Relaxed point defects in GeSi4C5 (I-4)

Each is one defect in a periodic cell, named by the atoms that it adds and removes. Nearby atoms may have rearranged, and its site needn't be the most stable one. Unless it was free, the lattice is the bulk crystal's, which may come from another functional.

One interstitial C atom (C41Ge8Si32, charge +1, atomic moments summing to 0.6 μB), loosely relaxed in r2SCAN:
81
Lattice="-6.9527 6.9527 0 -6.9527 -6.9527 0 -6.9527 0 8.7974" pbc="T T T"
Si -9.75 1.357 0.015
Si -2.782 1.399 0.012
Si -8.345 4.125 0.001
C -9.05 -4.141 1.048
C -11.892 -2.744 1.045
C -4.897 -2.7 1.047
C -6.476 -4.92 1.098
C -7.653 -1.451 1.145
C -10.368 -0.065 1.104
C -3.469 0.024 1.099
C -12.954 0.803 1.149
C -6.227 1.439 1.148
C -8.997 2.723 1.053
C -7.693 5.462 1.158
Ge -10.479 -3.446 2.215
Si -13.221 -2.129 2.217
Si -6.251 -2.073 2.209
Si -9.004 -0.724 2.216
Si -4.855 0.704 2.204
Si -7.646 2.082 2.201
Ge -10.433 3.461 2.184
Si -9.052 6.275 2.187
Si -7.803 -4.669 2.317
Si -11.648 0.486 2.347
C -15.334 0.758 3.231
C -12.447 -0.825 3.342
C -5.506 -0.71 3.253
C -8.386 0.711 3.254
C -11.162 1.999 3.333
C -6.959 3.455 3.306
C -9.704 4.915 3.33
C -11.156 -4.908 3.353
C -6.963 -3.405 3.371
C -9.698 -2.041 3.371
Si -9.747 -5.57 4.404
Si -12.531 -4.175 4.411
Ge -13.902 0.015 4.39
Ge -6.948 0.001 4.408
Si -9.726 1.371 4.403
Si -12.529 2.767 4.396
Si -8.336 4.171 4.39
Si -11.117 5.572 4.385
Si -8.342 -2.755 4.454
Si -11.101 -1.423 4.458
C -8.991 2.75 5.439
C -11.85 4.175 5.414
C -8.992 -4.203 5.461
C -11.862 -2.776 5.478
C -14.644 -1.411 5.512
C -17.383 0.001 5.49
C -10.422 -0.003 5.51
C -13.18 1.438 5.546
C -7.673 -1.424 5.574
C -6.229 1.436 5.553
Si -13.228 -2.047 6.547
Si -11.813 -6.27 6.588
Ge -10.425 -3.488 6.613
Si -16.009 -0.687 6.587
Si -9.052 -0.683 6.608
Si -11.804 0.703 6.601
Si -14.602 2.085 6.597
Si -7.642 2.113 6.579
Ge -10.425 3.474 6.587
Si -13.195 4.805 6.551
C -13.947 -3.394 7.608
C -12.465 -0.71 7.638
C -15.358 0.72 7.649
C -12.424 6.157 7.571
C -16.657 -2.034 7.725
C -8.373 0.74 7.666
C -11.143 2.042 7.745
C -13.905 3.461 7.688
C -11.184 -4.927 7.772
C -9.699 -2.036 7.755
Si -12.534 -3.952 8.643
Ge -13.925 6.727 8.644
Si -15.297 -2.753 8.78
Si -18.063 -1.406 8.778
Si -11.107 -1.337 8.788
Ge -13.906 0.005 8.794
Si -12.529 2.778 8.795

One interstitial C atom (C41Ge8Si32, charge +3, atomic moments summing to 0.6 μB), relaxed in r2SCAN:
81
Lattice="-6.9527 6.9527 0 -6.9527 -6.9527 0 -6.9527 0 8.7974" pbc="T T T"
Si -8.326 -2.777 0.008
C -8.985 -4.196 1.049
C -11.832 -2.764 1.022
C -4.918 -2.751 1.045
C -9.023 2.703 1.007
C -10.43 -0.011 1.095
C -3.517 0.031 1.081
C -6.241 1.443 1.142
C -7.67 -1.437 1.151
C -13.172 1.442 1.173
C -7.76 5.364 1.304
Si -7.696 2.033 2.131
Ge -10.46 3.41 2.14
Si -7.641 -4.819 2.201
Ge -10.402 -3.468 2.202
Si -6.26 -2.101 2.194
Si -13.024 -2.038 2.177
Si -9.048 -0.701 2.195
Si -11.78 0.704 2.204
Si -4.887 0.714 2.199
Si -9.128 6.449 2.18
C -8.073 4.7 2.66
C -5.477 -0.731 3.236
C -7.114 3.58 3.186
C -9.514 4.849 3.228
C -11.19 -4.886 3.339
C -6.944 -3.467 3.303
C -12.438 -0.697 3.265
C -8.388 0.717 3.25
C -15.356 0.772 3.263
C -9.699 -2.033 3.35
C -11.138 2.038 3.358
Si -9.758 -5.538 4.413
Si -12.503 -4.143 4.441
Si -8.326 -2.777 4.402
Si -11.094 -1.364 4.41
Ge -13.909 0.007 4.398
Ge -6.95 -0.008 4.394
Si -9.734 1.361 4.403
Si -12.525 2.783 4.394
Si -11.139 5.608 4.43
Si -8.34 4.15 4.621
C -11.881 -2.725 5.448
C -11.839 4.203 5.432
C -8.994 -4.188 5.451
C -7.668 -1.436 5.546
C -17.375 0.001 5.494
C -10.418 0.002 5.51
C -13.178 1.44 5.54
C -6.249 1.458 5.525
C -9.004 2.714 5.501
C -14.62 -1.419 5.583
Si -11.823 -6.249 6.594
Ge -10.434 -3.48 6.596
Si -13.203 -2.086 6.627
Si -16.004 -0.68 6.621
Si -9.046 -0.702 6.6
Si -11.809 0.692 6.598
Si -14.6 2.09 6.584
Si -7.636 2.086 6.63
Ge -10.447 3.479 6.63
Si -13.22 4.855 6.587
C -15.342 0.725 7.641
C -11.165 -4.922 7.733
C -13.905 -3.477 7.702
C -16.649 -2.034 7.744
C -9.71 -2.036 7.747
C -12.463 -0.717 7.655
C -8.395 0.697 7.683
C -11.162 2.036 7.747
C -13.899 3.473 7.687
C -12.479 6.217 7.662
Si -15.32 4.095 8.75
Ge -13.871 -6.89 8.795
Si -12.528 -4.165 8.788
Si -18.051 -1.375 8.783
Si -11.131 -1.38 8.786
Ge -13.912 -0.006 8.79
Si -16.708 1.343 8.764
Si -9.75 1.405 8.791
Si -12.535 2.774 8.789

One interstitial C atom (C41Ge8Si32, charge -1, atomic moments summing to 0.5 μB), loosely relaxed in r2SCAN:
81
Lattice="-6.9527 6.9527 0 -6.9527 -6.9527 0 -6.9527 0 8.7974" pbc="T T T"
Si -4.142 -1.36 0.008
Ge -13.881 -0.017 0.002
C -8.946 -4.206 0.979
C -11.819 -2.795 1.031
C -4.887 -2.748 1.029
C -8.974 2.727 1.024
C -7.643 -1.458 1.13
C -10.39 -0.03 1.072
C -3.434 0.004 1.124
C -6.206 1.427 1.138
C -13.094 1.456 1.076
C -7.616 5.412 1.066
Si -7.594 -4.857 2.15
Si -8.965 6.147 2.115
Ge -10.371 -3.542 2.204
Si -13.17 -2.141 2.164
Si -6.227 -2.109 2.188
Si -9.02 -0.726 2.184
Si -11.771 0.669 2.162
Si -4.836 0.701 2.225
Si -7.632 2.086 2.181
Ge -10.417 3.459 2.18
C -14.887 0.43 2.939
C -12.343 -0.8 3.202
C -5.499 -0.725 3.24
C -8.37 0.704 3.232
C -6.882 -3.49 3.273
C -9.643 -2.086 3.33
C -11.12 2.007 3.327
C -6.993 3.489 3.287
C -9.706 4.913 3.332
C -8.834 -5.544 3.386
C -11.303 -4.857 3.378
Si -12.607 -4.131 4.411
Si -8.3 -2.851 4.379
Si -11.052 -1.426 4.369
Ge -13.759 -0.107 4.364
Ge -6.938 -0.014 4.394
Si -9.714 1.355 4.381
Si -12.497 2.761 4.368
Si -8.345 4.175 4.387
Si -11.115 5.576 4.381
Si -10.008 -5.432 4.602
C -11.87 -2.741 5.45
C -8.977 2.74 5.433
C -11.845 4.182 5.428
C -9.024 -4.134 5.549
C -7.653 -1.469 5.531
C -14.621 -1.447 5.54
C -17.43 -0.018 5.541
C -10.399 -0.028 5.48
C -13.17 1.406 5.507
C -6.238 1.434 5.556
Si -11.834 -6.277 6.629
Ge -10.439 -3.422 6.644
Si -13.205 -2.094 6.595
Si -15.999 -0.688 6.578
Si -9.019 -0.708 6.59
Si -11.788 0.676 6.578
Si -14.594 2.069 6.566
Si -7.642 2.091 6.598
Ge -10.413 3.463 6.585
Si -13.192 4.829 6.578
C -12.443 -0.725 7.643
C -15.326 0.708 7.629
C -8.367 0.705 7.639
C -12.461 6.201 7.649
C -11.129 -4.915 7.725
C -13.875 -3.479 7.676
C -16.635 -2.043 7.718
C -11.125 2.008 7.727
C -13.869 3.427 7.656
C -9.684 -2.014 7.769
Si -15.246 4.115 8.746
Si -12.483 -4.165 8.763
Si -15.26 -2.792 8.765
Si -18.052 -1.409 8.78
Ge -13.887 -0.006 8.786
Si -16.675 1.357 8.771
Si -9.699 1.365 8.785
Si -12.495 2.759 8.779

One interstitial Si atom (C40Ge8Si33, charge +4), relaxed in r2SCAN:
81
Lattice="-6.9527 6.9527 0 -6.9527 -6.9527 0 -6.9527 0 8.7974" pbc="T T T"
C -8.994 -4.197 1.035
C -11.842 -2.753 1.023
C -4.971 -2.735 1.011
C -7.695 -1.435 1.134
C -10.433 0.017 1.101
C -3.501 0.019 1.072
C -13.191 1.436 1.146
C -6.214 1.421 1.116
C -8.968 2.817 1.088
C -7.697 5.484 1.166
Si -7.651 -4.823 2.183
Ge -10.409 -3.479 2.193
Si -6.306 -2.083 2.191
Si -13.041 -2.036 2.181
Si -9.067 -0.718 2.19
Si -11.82 0.688 2.189
Si -4.863 0.695 2.197
Si -7.595 1.901 2.184
Ge -10.676 3.41 2.19
Si -8.366 4.16 2.21
Si -9.109 6.45 2.183
C -5.506 -0.729 3.229
C -11.173 -4.907 3.331
C -6.959 -3.468 3.291
C -9.714 -2.041 3.342
C -12.46 -0.702 3.261
C -8.404 0.689 3.26
C -15.345 0.768 3.259
C -7.011 3.498 3.257
C -9.656 4.897 3.296
C -11.183 2.009 3.37
Si -9.757 -5.551 4.403
Si -12.506 -4.184 4.416
Si -8.341 -2.781 4.393
Si -11.111 -1.376 4.398
Ge -13.913 0.015 4.398
Ge -6.945 -0.018 4.407
Si -9.746 1.368 4.403
Si -12.565 2.785 4.411
Si -11.158 5.59 4.407
Si -8.342 4.175 4.601
C -9.002 -4.193 5.442
C -11.895 -2.744 5.426
C -11.859 4.2 5.425
C -7.68 -1.442 5.541
C -17.381 -0.004 5.481
C -10.436 0.004 5.489
C -13.193 1.435 5.542
C -6.242 1.445 5.535
C -9.013 2.733 5.472
C -14.627 -1.402 5.576
Si -11.813 -6.257 6.588
Ge -10.452 -3.48 6.566
Si -13.21 -2.095 6.606
Si -16.021 -0.67 6.616
Si -9.057 -0.678 6.569
Si -11.816 0.694 6.589
Si -14.611 2.09 6.569
Si -7.65 2.091 6.603
Ge -10.456 3.486 6.615
Si -13.208 4.865 6.565
C -12.469 -0.721 7.636
C -8.405 0.714 7.648
C -12.475 6.226 7.643
C -11.156 -4.905 7.743
C -13.922 -3.476 7.681
C -16.661 -2.028 7.735
C -9.733 -2.024 7.708
C -15.353 0.75 7.659
C -11.166 2.037 7.736
C -13.886 3.471 7.659
Si -15.285 4.179 8.596
Ge -13.891 -6.904 8.751
Si -12.562 -4.174 8.763
Si -15.296 -2.78 8.787
Si -18.061 -1.365 8.772
Si -11.138 -1.366 8.771
Ge -13.915 -0.022 8.771
Si -16.717 1.359 8.772
Si -9.749 1.404 8.774
Si -12.523 2.783 8.779

One interstitial Si atom (C40Ge8Si33, charge +3, atomic moments summing to 0.3 μB), loosely relaxed in r2SCAN:
81
Lattice="-6.9527 6.9527 0 -6.9527 -6.9527 0 -6.9527 0 8.7974" pbc="T T T"
C -8.992 -4.198 1.035
C -11.842 -2.752 1.017
C -4.966 -2.734 1.015
C -7.695 -1.433 1.135
C -10.433 0.016 1.1
C -3.499 0.02 1.064
C -13.191 1.436 1.143
C -6.218 1.424 1.123
C -8.971 2.813 1.067
C -7.706 5.468 1.176
Si -7.646 -4.827 2.185
Ge -10.415 -3.479 2.193
Si -6.306 -2.081 2.193
Si -13.043 -2.047 2.188
Si -9.067 -0.716 2.193
Si -11.823 0.689 2.19
Si -4.857 0.692 2.197
Si -7.6 1.914 2.198
Ge -10.666 3.414 2.206
Si -8.384 4.127 2.232
Si -9.121 6.441 2.195
C -5.509 -0.728 3.229
C -11.172 -4.907 3.329
C -6.958 -3.467 3.291
C -9.716 -2.042 3.341
C -12.461 -0.698 3.26
C -8.402 0.687 3.262
C -15.341 0.769 3.256
C -6.991 3.501 3.258
C -9.666 4.913 3.3
C -11.186 2.009 3.371
Si -9.756 -5.557 4.396
Si -12.506 -4.174 4.41
Si -8.341 -2.78 4.392
Si -11.113 -1.373 4.395
Ge -13.913 0.016 4.393
Ge -6.944 -0.023 4.406
Si -9.743 1.376 4.396
Si -12.564 2.785 4.411
Si -11.151 5.593 4.398
Si -8.348 4.162 4.586
C -9.002 -4.194 5.44
C -11.894 -2.739 5.43
C -11.859 4.204 5.424
C -7.68 -1.443 5.545
C -17.384 -0.003 5.482
C -10.435 0.009 5.486
C -13.195 1.434 5.544
C -6.24 1.447 5.531
C -9.014 2.73 5.477
C -14.631 -1.409 5.569
Si -11.814 -6.254 6.591
Ge -10.449 -3.478 6.571
Si -13.214 -2.094 6.606
Si -16.022 -0.673 6.614
Si -9.059 -0.675 6.571
Si -11.815 0.696 6.592
Si -14.613 2.092 6.575
Si -7.646 2.09 6.607
Ge -10.457 3.487 6.616
Si -13.204 4.864 6.571
C -12.471 -0.72 7.636
C -8.402 0.716 7.645
C -12.472 6.231 7.641
C -11.157 -4.901 7.743
C -13.92 -3.475 7.683
C -16.66 -2.028 7.734
C -9.733 -2.018 7.706
C -15.354 0.745 7.658
C -11.166 2.039 7.736
C -13.882 3.472 7.655
Si -15.287 4.17 8.596
Ge -13.891 -6.907 8.747
Si -12.559 -4.174 8.765
Si -15.294 -2.779 8.786
Si -18.063 -1.365 8.767
Si -11.134 -1.364 8.767
Ge -13.915 -0.02 8.771
Si -16.714 1.367 8.77
Si -9.747 1.4 8.769
Si -12.524 2.786 8.776

One interstitial Ge atom (C40Ge9Si32, charge +4), relaxed in r2SCAN:
81
Lattice="-6.9527 6.9527 0 -6.9527 -6.9527 0 -6.9527 0 8.7974" pbc="T T T"
C -9.009 -4.174 1.027
C -11.845 -2.778 1.028
C -4.919 -2.759 1.051
C -7.666 -1.442 1.144
C -10.381 -0.013 1.075
C -3.524 0.007 1.073
C -6.236 1.44 1.143
C -8.984 2.76 1.051
C -13.17 1.436 1.164
C -7.683 5.511 1.163
Si -7.707 -4.64 2.198
Ge -10.427 -3.477 2.212
Si -13.154 -2.317 2.196
Si -6.251 -2.065 2.193
Si -9.017 -0.704 2.203
Ge -13.905 -0.001 2.202
Si -4.887 0.703 2.204
Si -11.589 0.751 2.2
Si -7.656 2.063 2.19
Ge -10.428 3.478 2.182
Si -9.267 6.2 2.196
C -12.461 -0.732 3.232
C -15.343 0.74 3.233
C -11.144 -4.922 3.345
C -6.942 -3.43 3.321
C -9.71 -2.034 3.344
C -5.51 -0.714 3.252
C -8.392 0.714 3.252
C -6.962 3.427 3.319
C -11.125 2.06 3.367
C -9.727 4.895 3.367
Si -9.775 -5.555 4.436
Si -12.519 -4.194 4.419
Si -8.339 -2.76 4.421
Si -11.085 -1.4 4.431
Ge -6.952 0 4.4
Si -9.711 1.379 4.41
Si -12.516 2.8 4.402
Si -8.34 4.155 4.403
Si -11.147 5.574 4.409
Ge -13.903 0.003 4.668
C -8.982 -4.2 5.445
C -11.876 -2.755 5.444
C -8.99 2.76 5.446
C -11.864 4.194 5.446
C -17.368 -0.006 5.488
C -10.441 0.003 5.487
C -14.649 -1.482 5.587
C -7.675 -1.433 5.556
C -6.226 1.43 5.554
C -13.156 1.482 5.588
Si -11.789 -6.252 6.576
Ge -10.432 -3.477 6.596
Si -13.204 -2.118 6.618
Si -16.025 -0.693 6.623
Si -9.069 -0.703 6.574
Si -11.783 0.694 6.624
Si -14.607 2.117 6.618
Si -7.647 2.12 6.568
Ge -10.428 3.477 6.596
Si -13.211 4.832 6.57
C -12.474 -0.725 7.636
C -15.335 0.726 7.639
C -8.434 0.747 7.606
C -12.423 6.207 7.606
C -11.15 -4.926 7.75
C -13.909 -3.492 7.706
C -16.663 -2.04 7.745
C -9.704 -2.032 7.747
C -11.144 2.038 7.746
C -13.9 3.487 7.706
Ge -6.953 0.001 8.53
Si -12.507 -4.133 8.76
Si -15.285 -2.759 8.783
Si -18.06 -1.39 8.788
Si -11.147 -1.388 8.77
Ge -13.905 0 8.793
Si -16.666 1.385 8.775
Si -9.752 1.388 8.791
Si -12.525 2.757 8.782
Si -15.304 4.131 8.76

One interstitial Ge atom (C40Ge9Si32, charge +2), loosely relaxed in r2SCAN:
81
Lattice="-6.9527 6.9527 0 -6.9527 -6.9527 0 -6.9527 0 8.7974" pbc="T T T"
Si -5.578 -4.167 0.002
Si -8.334 -2.775 0.004
C -8.641 2.592 0.765
C -11.857 -2.759 1.037
C -4.984 -2.702 1.013
C -8.984 -4.195 1.05
C -7.7 -1.42 1.143
C -10.436 0.012 1.098
C -3.438 -0.004 1.097
C -6.095 1.369 1.089
C -13.191 1.436 1.164
C -7.721 5.429 1.185
Si -7.495 1.878 2.097
Ge -8.806 3.873 2.113
Si -7.643 -4.819 2.208
Ge -10.418 -3.474 2.2
Si -13.148 -2.085 2.188
Si -6.312 -2.053 2.21
Si -9.071 -0.697 2.189
Si -11.808 0.69 2.196
Si -4.804 0.674 2.201
Si -9.049 6.412 2.225
Ge -11.01 3.701 2.606
C -12.465 -0.723 3.247
C -8.387 0.718 3.225
C -7.031 3.479 3.238
C -11.159 -4.911 3.343
C -6.966 -3.461 3.309
C -9.706 -2.035 3.343
C -5.526 -0.687 3.254
C -15.325 0.78 3.283
C -11.202 1.973 3.426
C -9.662 5.097 3.495
Si -9.751 -5.552 4.426
Si -12.526 -4.194 4.411
Si -8.339 -2.777 4.404
Si -11.113 -1.378 4.388
Ge -13.888 0.011 4.407
Ge -6.959 0.013 4.407
Si -9.722 1.379 4.391
Si -12.565 2.786 4.45
Si -11.182 5.62 4.444
Si -8.313 4.202 4.567
C -11.886 -2.755 5.424
C -8.987 -4.193 5.457
C -7.665 -1.434 5.543
C -17.406 0.024 5.53
C -10.411 -0.003 5.484
C -8.993 2.751 5.464
C -11.853 4.211 5.458
C -14.594 -1.409 5.589
C -13.18 1.423 5.567
C -6.241 1.449 5.555
Si -11.819 -6.236 6.626
Ge -10.439 -3.487 6.585
Si -13.186 -2.099 6.617
Si -16.014 -0.689 6.606
Si -9.042 -0.689 6.58
Si -11.786 0.689 6.593
Si -14.591 2.071 6.581
Si -7.642 2.101 6.613
Ge -10.436 3.485 6.613
Si -13.18 4.875 6.567
C -12.419 -0.737 7.64
C -15.335 0.698 7.625
C -8.392 0.717 7.65
C -13.797 3.465 7.597
C -13.905 -3.473 7.704
C -9.683 -2.052 7.72
C -16.656 -2.035 7.745
C -11.12 2.027 7.733
C -12.476 6.237 7.662
C -11.153 -4.899 7.766
Si -15.182 4.119 8.561
Ge -13.908 -6.925 8.775
Si -18.069 -1.373 8.788
Si -11.085 -1.384 8.79
Ge -13.883 -0.033 8.755
Si -16.687 1.344 8.761
Si -9.723 1.39 8.79
Si -12.479 2.771 8.764

One interstitial Ge atom (C40Ge9Si32, charge +3, atomic moments summing to 0.5 μB), loosely relaxed in r2SCAN:
81
Lattice="-6.9527 6.9527 0 -6.9527 -6.9527 0 -6.9527 0 8.7974" pbc="T T T"
Si -8.335 -2.779 0.001
C -8.727 2.64 0.848
C -8.984 -4.197 1.048
C -11.849 -2.762 1.034
C -4.988 -2.706 1.01
C -7.701 -1.424 1.141
C -10.436 0.009 1.102
C -3.455 0.004 1.089
C -6.125 1.378 1.098
C -13.188 1.436 1.161
C -7.696 5.46 1.175
Si -7.517 1.869 2.125
Si -7.642 -4.818 2.201
Ge -10.411 -3.478 2.199
Si -13.104 -2.068 2.188
Si -6.321 -2.057 2.207
Si -9.072 -0.707 2.193
Si -11.81 0.686 2.194
Si -4.818 0.678 2.202
Ge -8.636 3.986 2.151
Si -9.064 6.444 2.21
Ge -10.955 3.625 2.505
C -5.519 -0.704 3.249
C -8.39 0.706 3.24
C -11.159 -4.912 3.341
C -6.961 -3.462 3.307
C -9.708 -2.039 3.346
C -12.458 -0.716 3.255
C -15.326 0.779 3.281
C -7.005 3.483 3.254
C -11.195 1.98 3.415
C -9.675 5.029 3.441
Si -9.749 -5.552 4.421
Si -12.511 -4.195 4.419
Si -8.341 -2.779 4.404
Si -11.109 -1.377 4.396
Ge -13.891 0.01 4.406
Ge -6.955 0.001 4.412
Si -9.724 1.372 4.4
Si -12.571 2.783 4.447
Si -11.185 5.615 4.444
Si -8.312 4.187 4.601
C -11.885 -2.753 5.428
C -11.853 4.206 5.448
C -8.991 -4.194 5.456
C -7.668 -1.439 5.545
C -17.392 0.012 5.514
C -10.415 -0.001 5.489
C -8.996 2.74 5.473
C -14.6 -1.405 5.591
C -13.183 1.422 5.561
C -6.238 1.444 5.551
Si -11.816 -6.247 6.615
Ge -10.443 -3.487 6.582
Si -13.188 -2.099 6.617
Si -16.012 -0.683 6.615
Si -9.044 -0.686 6.578
Si -11.793 0.69 6.594
Si -14.597 2.073 6.577
Si -7.64 2.095 6.614
Ge -10.44 3.484 6.617
Si -13.187 4.869 6.566
C -12.431 -0.733 7.641
C -15.341 0.717 7.641
C -13.819 3.462 7.612
C -13.907 -3.475 7.699
C -16.655 -2.034 7.744
C -9.697 -2.044 7.717
C -8.393 0.715 7.652
C -11.132 2.029 7.735
C -12.471 6.228 7.656
C -11.156 -4.905 7.758
Si -15.209 4.132 8.556
Ge -13.896 -6.915 8.764
Si -12.539 -4.173 8.788
Si -18.064 -1.375 8.787
Si -11.097 -1.375 8.783
Ge -13.891 -0.032 8.76
Si -16.704 1.347 8.77
Si -9.727 1.396 8.785
Si -12.49 2.771 8.771

One interstitial Ge atom (C40Ge9Si32, charge +1, atomic moments summing to 0.5 μB), loosely relaxed in r2SCAN:
81
Lattice="-6.9527 6.9527 0 -6.9527 -6.9527 0 -6.9527 0 8.7974" pbc="T T T"
Si -5.575 -4.161 0
Si -4.119 -1.386 0.006
C -8.611 2.581 0.746
C -8.979 -4.191 1.044
C -11.845 -2.754 1.03
C -5.008 -2.693 1.013
C -7.711 -1.411 1.141
C -10.44 0.02 1.104
C -3.423 -0.006 1.096
C -6.091 1.377 1.099
C -7.651 5.496 1.135
C -13.177 1.46 1.158
Si -7.49 1.913 2.116
Ge -9.028 3.714 2.148
Si -7.639 -4.82 2.201
Ge -10.413 -3.469 2.193
Si -13.165 -2.083 2.167
Si -6.332 -2.039 2.211
Si -9.074 -0.687 2.193
Si -11.825 0.683 2.2
Si -4.788 0.674 2.198
Si -9.008 6.355 2.187
Ge -11.14 3.668 2.66
C -12.467 -0.733 3.245
C -8.387 0.72 3.227
C -7.003 3.482 3.227
C -11.144 -4.909 3.339
C -6.98 -3.459 3.316
C -9.708 -2.029 3.345
C -5.526 -0.681 3.253
C -15.314 0.766 3.26
C -11.263 1.929 3.471
C -9.645 5.108 3.479
Si -9.733 -5.56 4.409
Si -12.515 -4.182 4.4
Si -8.346 -2.772 4.41
Si -11.116 -1.374 4.39
Ge -13.888 0.008 4.403
Ge -6.958 0.019 4.409
Si -9.729 1.383 4.389
Si -11.17 5.609 4.429
Si -12.599 2.772 4.486
Si -8.306 4.185 4.52
C -11.873 -2.753 5.431
C -8.984 -4.195 5.457
C -7.663 -1.429 5.545
C -17.391 0.022 5.512
C -10.413 -0.004 5.493
C -6.231 1.457 5.549
C -8.992 2.754 5.454
C -11.858 4.209 5.465
C -14.592 -1.424 5.571
C -13.199 1.412 5.594
Si -11.802 -6.233 6.61
Ge -10.425 -3.477 6.594
Si -13.183 -2.099 6.612
Si -16.003 -0.696 6.591
Si -9.037 -0.686 6.59
Si -11.788 0.685 6.603
Si -14.598 2.083 6.602
Si -7.64 2.105 6.603
Ge -10.429 3.484 6.607
Si -13.179 4.882 6.574
C -12.417 -0.742 7.649
C -15.334 0.691 7.623
C -8.378 0.728 7.643
C -13.805 3.482 7.614
C -12.453 6.251 7.642
C -13.902 -3.47 7.698
C -16.65 -2.032 7.738
C -9.67 -2.048 7.733
C -11.115 2.029 7.734
C -11.145 -4.896 7.764
Si -15.167 4.163 8.638
Ge -13.879 -6.917 8.776
Si -15.283 -2.773 8.797
Si -18.065 -1.367 8.782
Ge -13.88 -0.023 8.763
Si -16.678 1.341 8.758
Si -9.712 1.386 8.788
Si -12.476 2.776 8.765
